Relaxed surfaces of BaNaBr3 (Pnma)

Miller indices refer to the conventional cell with roughly a = 8.3 Å, b = 10.7 Å, c = 7.3 Å. A slab's termination, or an adsorbate's site, needn't be the most stable one. Unless it was free, the lattice is the bulk crystal's, which may come from another functional.

A (121) slab (12 Ba, 36 Br and 12 Na atoms), relaxed in r2SCAN:
60
Lattice="11.0606 0 0 -1.4315 15.3024 0 0 0 26.5779" pbc="T T F"
Br 9.739 12.504 7.783
Br 5.382 2.786 8
Br -0.221 4.709 8.141
Br 5.814 10.146 8.185
Br 2.908 7.379 8.427
Na 6.102 0.143 9.205
Na -0.741 14.781 9.237
Ba 2.784 4.292 9.289
Br 8.941 0.895 9.384
Ba 8.022 3.981 9.44
Na 0.202 7.306 9.369
Na 5.549 7.668 9.502
Br 2.161 14.121 9.679
Ba 3.219 11.093 9.872
Ba 8.36 10.939 10.006
Br 8.438 7.33 10.247
Br 0.345 9.849 10.701
Br 1.417 1.881 10.929
Br 5.898 12.901 10.903
Br 5.306 5.206 11.08
Br 4.61 8.981 11.815
Br 5.822 1.138 11.872
Br 1.208 5.965 11.855
Br -1.158 13.504 11.872
Br 9.012 3.685 12.456
Ba 8.853 0.22 12.61
Ba 1.578 15.222 12.976
Br 2.724 12.185 13.217
Na 0.716 3.511 13.289
Na 6.246 3.511 13.289
Na 0 11.163 13.289
Na 5.53 11.163 13.289
Br 8.336 10.141 13.361
Ba 9.483 7.103 13.601
Ba 3.64 6.803 13.968
Br 3.48 3.338 14.122
Br 0.223 1.057 14.723
Br 6.67 5.885 14.706
Br 1.158 8.821 14.706
Br 6.45 13.344 14.763
Br 7.186 1.816 15.498
Br 0.014 5.142 15.648
Br 5.163 9.424 15.675
Br -0.345 12.476 15.877
Br 2.623 14.995 16.331
Ba 2.701 11.386 16.572
Ba 7.842 11.232 16.706
Br 8.899 8.204 16.898
Ba 4.471 3.042 17.138
Na 5.512 14.658 17.076
Br 3.551 6.128 17.194
Na -0.202 15.019 17.209
Ba 9.708 2.73 17.289
Na 0.741 7.544 17.341
Na 6.39 6.879 17.373
Br 8.153 14.946 18.151
Br 1.652 2.314 18.437
Br 5.246 12.179 18.393
Br 7.11 4.236 18.578
Br 1.321 9.821 18.795

A (121) slab (12 Ba, 36 Br and 12 Na atoms), relaxed in r2SCAN:
60
Lattice="11.0606 0 0 -1.4315 15.3024 0 0 0 27.9672" pbc="T T F"
Br 1.094 1.722 7.972
Br 1.156 6.331 8.776
Br -0.971 13.504 8.783
Br 6.121 0.743 8.913
Br 9.015 3.853 9.294
Ba 9.392 0.522 9.465
Ba 3.028 0.006 9.866
Na 0.824 3.658 9.896
Na -0.158 11.184 10.057
Br 2.753 12.148 10.115
Na 6.381 3.285 10.214
Br 8.241 9.934 10.232
Na 5.556 11.298 10.16
Ba 9.493 6.943 10.5
Br 3.619 3.403 11.118
Ba 3.29 6.703 11.068
Br 6.434 6.073 11.259
Br 6.616 13.516 11.54
Br 1.044 8.926 11.635
Br 0.379 1.225 11.807
Br 0.218 5.048 12.393
Br 4.972 9.548 12.435
Br -0.453 12.434 12.608
Br 7.396 2.147 12.702
Br 2.74 15.022 12.954
Ba 2.52 11.624 13.411
Ba 7.8 11.366 13.616
Br 8.935 8.209 13.711
Na 0.716 7.232 13.984
Na 6.246 7.232 13.984
Na 0 14.883 13.984
Na 5.53 14.883 13.984
Br 3.557 6.256 14.256
Ba 4.692 3.099 14.351
Ba 9.972 2.84 14.556
Br 8.321 14.744 15.013
Br 5.096 12.318 15.266
Br 1.884 2.03 15.359
Br 7.52 4.917 15.532
Br 1.213 9.417 15.574
Br 1.052 13.239 16.16
Br 0.388 5.538 16.332
Br 5.876 0.948 16.428
Br 6.058 8.392 16.708
Br 8.873 11.062 16.849
Ba 9.202 7.761 16.899
Ba 2.999 7.522 17.467
Br 4.251 4.53 17.736
Na 6.936 3.166 17.807
Na 6.111 11.18 17.753
Br 9.739 2.317 17.852
Na 1.59 3.28 17.91
Na 0.608 10.807 18.071
Ba 9.464 14.459 18.101
Ba 3.1 13.943 18.503
Br 3.477 10.611 18.673
Br 6.371 13.721 19.054
Br 2.402 0.96 19.184
Br 0.276 8.133 19.192
Br 0.338 12.742 19.995

A (100) slab (8 Ba, 24 Br and 8 Na atoms), relaxed in r2SCAN:
40
Lattice="7.2974 0 0 0 10.6713 0 0 0 31.31" pbc="T T F"
Br 2.651 5.595 8.114
Br 2.651 10.412 8.114
Br 6.312 8.003 8.78
Ba 3.501 2.668 9.111
Br 0.32 2.668 9.421
Na 0.061 5.546 9.435
Na 0.061 10.461 9.435
Ba 3.465 8.003 10.154
Br 4.972 0.59 11.1
Br 4.972 4.746 11.1
Br 1.275 5.955 12.055
Br 1.275 10.052 12.055
Ba 7.003 2.668 12.712
Br 4.603 8.003 13.228
Na 3.659 5.373 13.618
Na 3.659 10.634 13.618
Br 2.746 2.668 13.832
Ba 0.287 8.003 14.433
Br 6.057 0.655 15.119
Br 6.057 4.68 15.119
Br 2.408 5.991 16.191
Br 2.408 10.016 16.191
Ba 3.936 2.668 16.877
Br 6.395 8.003 17.478
Na 0.01 0.037 17.692
Na 0.01 5.298 17.692
Br 0.954 2.668 18.082
Ba 3.354 8.003 18.598
Br 4.923 0.619 19.255
Br 4.923 4.716 19.255
Br 1.323 5.926 20.21
Br 1.323 10.081 20.21
Ba 7.113 2.668 21.156
Na 3.71 0.21 21.875
Na 3.71 5.125 21.875
Br 3.969 8.003 21.889
Ba 7.15 8.003 22.199
Br 2.663 2.668 22.53
Br 6.299 0.259 23.196
Br 6.299 5.077 23.196

A (001) slab (8 Ba, 24 Br and 8 Na atoms), relaxed in r2SCAN:
40
Lattice="8.3118 0 0 0 10.6713 0 0 0 29.2372" pbc="T T F"
Br 7.021 0.307 7.889
Br 7.021 5.029 7.889
Br 4.298 8.003 8.565
Na 4.39 0.065 9.099
Na 4.39 5.271 9.099
Ba 0.434 2.668 9.172
Ba 7.38 8.003 9.434
Br 3.642 2.668 9.895
Br 1.491 5.926 10.384
Br 1.491 10.081 10.384
Br 5.702 5.9 11.604
Br 5.702 10.107 11.604
Br 8.005 2.668 12.174
Ba 3.295 8.003 12.342
Na 8.291 5.418 12.874
Na 8.291 10.589 12.874
Ba 4.925 2.668 13.099
Br 0.416 8.003 13.862
Br 2.588 0.641 14.001
Br 2.588 4.695 14.001
Br 6.744 0.641 15.236
Br 6.744 4.695 15.236
Br 4.572 8.003 15.375
Ba 0.769 2.668 16.138
Na 4.135 5.418 16.363
Na 4.135 10.589 16.363
Ba 7.451 8.003 16.895
Br 3.849 2.668 17.063
Br 1.546 5.9 17.633
Br 1.546 10.107 17.633
Br 5.647 5.926 18.853
Br 5.647 10.081 18.853
Br 7.797 2.668 19.342
Ba 3.224 8.003 19.803
Na 0.234 0.065 20.138
Ba 4.589 2.668 20.065
Na 0.234 5.271 20.138
Br 0.142 8.003 20.673
Br 2.866 0.307 21.348
Br 2.866 5.029 21.348

A (010) slab (4 Ba, 12 Br and 4 Na atoms), relaxed in r2SCAN:
20
Lattice="7.2974 0 0 0 8.3118 0 0 0 26.4713" pbc="T T F"
Na 7.168 7.936 8.085
Br 5.097 1.375 8.608
Br 5.898 5.582 8.59
Br 1.096 0.361 10.48
Br 2.609 4.501 10.469
Ba 6.918 3.293 10.62
Ba 4.046 7.369 10.672
Br 4.897 1.527 12.647
Br 6.068 5.67 12.675
Na 3.624 4.138 13.182
Na 7.273 0.018 13.29
Br 1.248 2.628 13.824
Br 2.419 6.797 13.796
Ba 0.397 5.098 15.799
Ba 3.269 0.863 15.851
Br 4.745 3.795 15.991
Br 6.258 7.967 16.002
Br 1.448 2.781 17.863
Br 2.249 6.885 17.882
Na 3.519 4.532 18.387
